Relaxed surfaces of ZrN6Y6F2 (R-3m)

Miller indices refer to the conventional cell with roughly a = 3.4 Å, c = 61.3 Å. A slab's termination, or an adsorbate's site, needn't be the most stable one. Unless it was free, the lattice is the bulk crystal's, which may come from another functional.

A (0001) slab (2 F, 6 N, 6 Y and 1 Zr atoms), relaxed in r2SCAN+rVV10:
15
Lattice="3.4323 0 0 -1.7162 2.9725 0 0 0 34.1583" pbc="T T F"
F 0 0 7.615
Y 0 1.982 8.846
N 1.716 0.991 10.045
Y 0 0 11.631
N 0 1.982 12.957
Y 1.716 0.991 14.381
N 0 0 15.844
Zr 0 1.982 17.079
N 1.716 0.991 18.315
Y 0 0 19.777
N 0 1.982 21.202
Y 1.716 0.991 22.527
N 0 0 24.114
Y 0 1.982 25.313
F 1.716 0.991 26.543

A (1 0 -1 10) slab (8 F, 24 N, 24 Y and 4 Zr atoms), relaxed in r2SCAN+rVV10:
60
Lattice="3.4323 0 0 0 22.7334 0 0 0 27.5913" pbc="T T F"
F 0 10.513 7.085
Y 1.716 11.802 7.662
N 0 13.126 8.452
Y 1.716 14.913 8.798
N 0 16.467 9.161
Y 1.716 18.157 9.468
F 1.716 10.997 9.803
N 0 19.907 9.777
Zr 1.716 21.391 10.174
N 0 0.201 10.292
Y 1.716 1.942 10.426
N 0 3.658 10.602
Y 0 12.594 10.659
Y 1.716 5.299 10.816
N 0 7.178 11.045
N 1.716 14.146 11.134
Y 1.716 8.656 11.241
Y 0 16.004 11.481
F 0 10.294 11.656
N 1.716 17.688 11.763
Y 0 19.342 12.096
N 1.716 21.133 12.24
Zr 0 0.025 12.576
N 1.716 1.573 12.719
Y 0 3.313 12.954
F 0 12.434 13.004
N 1.716 5.061 13.108
Y 0 6.726 13.43
N 1.716 8.594 13.61
Y 1.716 13.925 13.55
Y 0 10.104 14.041
N 0 15.435 13.981
Y 1.716 17.303 14.161
N 0 18.968 14.484
F 1.716 11.595 14.587
Y 1.716 20.716 14.637
N 0 22.456 14.872
Zr 1.716 1.271 15.015
N 0 2.895 15.352
Y 1.716 4.687 15.495
N 0 6.341 15.829
F 1.716 13.735 15.935
Y 1.716 8.024 16.11
Y 0 15.372 16.35
N 0 9.883 16.457
N 1.716 16.851 16.546
Y 0 18.73 16.775
Y 1.716 11.435 16.933
N 1.716 20.371 16.99
Y 0 22.087 17.165
N 1.716 1.094 17.299
Zr 0 2.638 17.418
N 1.716 4.122 17.814
F 0 13.032 17.788
Y 0 5.872 18.123
N 1.716 7.562 18.43
Y 0 9.116 18.793
N 1.716 10.903 19.139
Y 0 12.227 19.929
F 1.716 13.515 20.506

A (10-17) slab (8 F, 24 N, 24 Y and 4 Zr atoms), relaxed in r2SCAN+rVV10:
60
Lattice="3.4323 0 0 -1.7162 21.6041 0 0 0 30.8284" pbc="T T F"
F 0 11.373 6.882
Y 1.716 12.462 7.783
N 0 13.743 8.62
Y 1.716 15.459 9.245
N 0 16.927 9.825
F 1.716 11.585 9.876
Y 1.716 18.527 10.394
Y 0 12.973 10.765
N 0 20.204 10.954
N 1.716 14.364 11.479
Zr 0 0.003 11.554
N 1.716 1.512 11.888
Y 0 16.089 12.084
Y 0 3.208 12.268
N 1.716 17.716 12.597
N 1.716 4.881 12.69
F 0 12.038 12.892
Y 0 6.476 13.137
Y 0 19.292 13.163
N 1.716 8.289 13.635
N 1.716 21.045 13.558
Y 1.716 13.645 13.806
Y 0 9.737 14.041
Zr 1.716 0.999 14.125
N 0 15.097 14.441
N 0 2.512 14.484
F 1.716 11.261 14.657
Y 1.716 16.946 14.897
Y 1.716 4.198 14.962
N 0 5.908 15.368
N 0 18.559 15.461
Y 1.716 7.521 15.931
Y 1.716 20.269 15.866
F 1.716 13.206 16.171
N 1.716 0.351 16.345
N 0 9.37 16.387
Zr 0 1.864 16.704
Y 0 14.73 16.788
Y 1.716 10.822 17.023
N 1.716 16.178 17.193
N 1.716 3.422 17.27
Y 0 5.175 17.666
Y 0 17.991 17.691
F 0 12.429 17.936
N 1.716 19.586 18.138
N 1.716 6.751 18.231
Y 0 21.259 18.56
Y 0 8.378 18.745
N 0 1.351 18.94
Zr 1.716 2.86 19.274
N 1.716 10.103 19.35
N 0 4.263 19.874
Y 0 11.494 20.063
Y 1.716 5.94 20.434
N 0 7.54 21.003
F 1.716 12.882 20.952
Y 1.716 9.008 21.584
N 0 10.724 22.208
Y 1.716 12.005 23.046
F 0 13.094 23.946

A (10-17) slab (12 F, 36 N, 36 Y and 6 Zr atoms), relaxed in r2SCAN+rVV10:
90
Lattice="3.4323 0 0 -1.7162 21.6041 0 0 0 36.4587" pbc="T T F"
F 0 11.484 6.769
Y 1.716 12.583 7.648
N 0 13.839 8.53
Y 1.716 15.551 9.171
F 1.716 11.666 9.74
N 0 16.991 9.797
Y 1.716 18.588 10.407
Y 0 13.026 10.647
N 0 20.239 10.995
N 1.716 14.41 11.374
Zr 0 0.01 11.627
N 1.716 1.51 11.993
Y 0 16.133 12.043
Y 0 3.17 12.361
N 1.716 17.736 12.583
N 1.716 4.821 12.774
F 0 12.094 12.786
Y 0 6.397 13.166
Y 0 19.294 13.205
N 1.716 8.201 13.609
N 1.716 21.051 13.633
Y 1.716 13.667 13.675
Y 0 9.656 13.939
Zr 1.716 0.979 14.229
N 0 15.12 14.332
F 1.716 11.187 14.512
N 0 2.478 14.601
Y 1.716 16.936 14.878
Y 1.716 4.164 15.076
N 0 5.878 15.424
N 0 18.56 15.459
Y 1.716 7.459 15.934
Y 1.716 20.24 15.931
F 1.716 13.195 15.986
N 0 9.317 16.265
N 1.716 0.372 16.391
Y 0 14.632 16.652
Y 1.716 10.766 16.847
Zr 0 1.899 16.893
N 1.716 16.084 17.293
N 1.716 3.44 17.365
F 0 12.188 17.502
Y 0 17.908 17.697
Y 0 5.151 17.806
N 1.716 6.866 18.217
N 1.716 19.51 18.242
Y 0 21.225 18.653
Y 0 8.467 18.762
F 0 14.188 18.957
N 0 1.332 19.094
N 1.716 10.291 19.166
Zr 1.716 2.872 19.566
Y 1.716 15.61 19.611
Y 0 11.744 19.807
N 0 4.4 20.068
N 0 17.058 20.194
Y 1.716 6.136 20.528
F 1.716 13.181 20.473
Y 1.716 18.916 20.524
N 0 7.815 20.999
N 0 20.498 21.035
Y 0 0.607 21.383
Y 1.716 9.439 21.581
N 1.716 2.293 21.858
F 1.716 15.188 21.947
N 0 11.256 22.127
Zr 0 3.792 22.229
Y 0 16.72 22.52
N 1.716 5.325 22.825
Y 1.716 12.708 22.784
N 1.716 18.174 22.85
Y 0 7.081 23.253
Y 0 19.978 23.293
F 0 14.282 23.673
N 1.716 21.554 23.685
N 1.716 8.64 23.875
Y 1.716 1.602 24.098
Y 0 10.243 24.415
N 0 3.262 24.466
Zr 1.716 4.762 24.832
N 1.716 11.966 25.085
N 0 6.137 25.463
Y 0 13.35 25.811
Y 1.716 7.788 26.052
N 0 9.384 26.662
F 1.716 14.709 26.719
Y 1.716 10.825 27.288
N 0 12.537 27.928
Y 1.716 13.792 28.81
F 0 14.892 29.69
